Relaxed surfaces of Pt2AuPb4 (R-3m)

Miller indices refer to the conventional cell with roughly a = 4.6 Å, c = 28.6 Å. A slab's termination, or an adsorbate's site, needn't be the most stable one. Unless it was free, the lattice is the bulk crystal's, which may come from another functional.

A (10-11) slab (4 Au, 16 Pb and 8 Pt atoms), relaxed in r2SCAN:
28
Lattice="4.5903 0 0 -2.2952 9.5483 0 0 0 29.26" pbc="T T F"
Pb 2.295 1.317 7.475
Pb 0 5.54 7.804
Pt 0 2.7 8.525
Au 2.295 9.467 8.849
Pt 2.295 6.7 9.135
Pb 2.295 3.924 9.536
Pb 0 8.186 10.139
Pb 0 1.792 11.229
Pb 2.295 6.179 11.897
Pt 2.295 3.313 12.306
Au 2.295 0.518 12.667
Pt 0 7.333 12.99
Pb 0 4.436 13.502
Pb 2.295 8.861 14.199
Pb 2.295 2.343 15.061
Pb 0 6.768 15.758
Pt 0 3.87 16.27
Au 0 1.137 16.593
Pt 2.295 7.89 16.954
Pb 2.295 5.024 17.363
Pb 0 9.411 18.031
Pb 0 3.017 19.121
Pb 2.295 7.279 19.724
Pt 2.295 4.503 20.125
Au 2.295 1.736 20.411
Pt 0 8.504 20.735
Pb 0 5.663 21.456
Pb 0 0.338 21.785

A (11-20) slab (5 Au, 20 Pb and 10 Pt atoms), relaxed in r2SCAN:
35
Lattice="7.9506 0 0 2.6502 9.4559 0 0 0 23.6006" pbc="T T F"
Pb 2.695 3.823 7.037
Pb 7.906 5.633 7.037
Pb 5.455 1.572 7.247
Pb 5.145 7.884 7.247
Pt 8.07 2.79 7.446
Pt 2.531 6.666 7.446
Au 0 0 7.461
Au 3.975 0 9.361
Pt 4.029 2.795 9.435
Pt 6.571 6.661 9.435
Pb 1.434 1.491 9.541
Pb 6.657 3.796 9.536
Pb 3.943 5.66 9.536
Pb 9.167 7.964 9.541
Au 0 0 11.8
Pb 5.297 1.41 11.8
Pt 7.96 2.78 11.8
Pb 2.666 3.722 11.8
Pb 7.934 5.734 11.8
Pt 2.641 6.676 11.8
Pb 5.304 8.046 11.8
Pb 1.434 1.491 14.06
Pb 6.657 3.796 14.065
Pb 3.943 5.66 14.065
Pb 9.167 7.964 14.06
Au 3.975 0 14.24
Pt 4.029 2.795 14.165
Pt 6.571 6.661 14.165
Au 0 0 16.14
Pt 8.07 2.79 16.155
Pt 2.531 6.666 16.155
Pb 5.455 1.572 16.353
Pb 5.145 7.884 16.353
Pb 2.695 3.823 16.564
Pb 7.906 5.633 16.564

A (0001) slab (2 Au, 8 Pb and 4 Pt atoms), relaxed in r2SCAN:
14
Lattice="4.5903 0 0 -2.2952 3.9753 0 0 0 31.3768" pbc="T T F"
Pb 0 0 7.209
Pt 0 2.65 8.232
Pb 2.295 1.325 9.505
Au 0 2.65 10.994
Pb 0 0 12.42
Pt 0 2.65 13.762
Pb 2.295 1.325 14.707
Pb 0 2.65 16.67
Pt 2.295 1.325 17.615
Pb 0 0 18.956
Au 2.295 1.325 20.383
Pb 0 2.65 21.872
Pt 2.295 1.325 23.145
Pb 0 0 24.168

A (10-17) slab (8 Au, 32 Pb and 16 Pt atoms), relaxed in r2SCAN:
56
Lattice="9.1806 0 0 -2.2952 13.2459 0 0 0 25.7715" pbc="T T F"
Pb 0.01 3.429 7.5
Pb 4.586 3.166 8.077
Pb 4.597 6.49 8.167
Pb -0.009 6.561 8.281
Pt 2.28 4.928 8.365
Pt 6.898 4.895 8.364
Pb 4.64 9.584 8.723
Pb -0.065 9.64 8.78
Au 0.006 1.073 8.965
Pb 0.207 13.03 9.177
Pb 4.403 12.989 9.192
Pt 2.298 11.074 9.336
Pt 6.863 11.343 9.312
Au 6.871 2.634 9.9
Au 2.317 2.671 9.921
Pt 4.611 7.537 10.89
Pb 2.312 5.713 10.972
Pb 6.869 5.739 10.959
Pt -0.03 7.57 10.986
Pb 2.311 9.079 11.245
Pb 6.858 9.19 11.192
Pb 2.303 12.41 11.796
Pb 6.884 12.51 11.77
Pb -0.013 2.703 11.894
Pb 4.608 2.695 11.872
Pt 2.334 0.805 11.986
Pt 6.854 0.793 12.013
Au -0.009 5.539 12.861
Au 4.599 5.596 12.911
Pt 2.256 10.331 13.786
Pt 6.917 10.342 13.759
Pb -0.017 8.44 13.9
Pb 4.604 8.433 13.878
Pb 4.592 11.871 14.001
Pb -0.007 11.971 13.975
Pb 2.279 2.056 14.527
Pb 6.913 1.945 14.58
Pt 4.621 3.565 14.786
Pb 2.278 5.422 14.799
Pb 6.901 5.396 14.813
Pt -0.021 3.599 14.881
Au 2.274 8.465 15.85
Au 6.9 8.501 15.871
Pt 2.292 0.061 16.435
Pt 4.613 13.038 16.459
Pb 2.088 11.352 16.594
Pb 7.073 11.392 16.58
Au 4.584 10.062 16.806
Pb 4.655 1.496 16.991
Pb -0.05 1.552 17.049
Pt 2.31 6.207 17.406
Pt 6.873 6.24 17.408
Pb 4.599 4.574 17.491
Pb -0.007 4.646 17.605
Pb 0.004 7.97 17.694
Pb 4.58 7.706 18.271
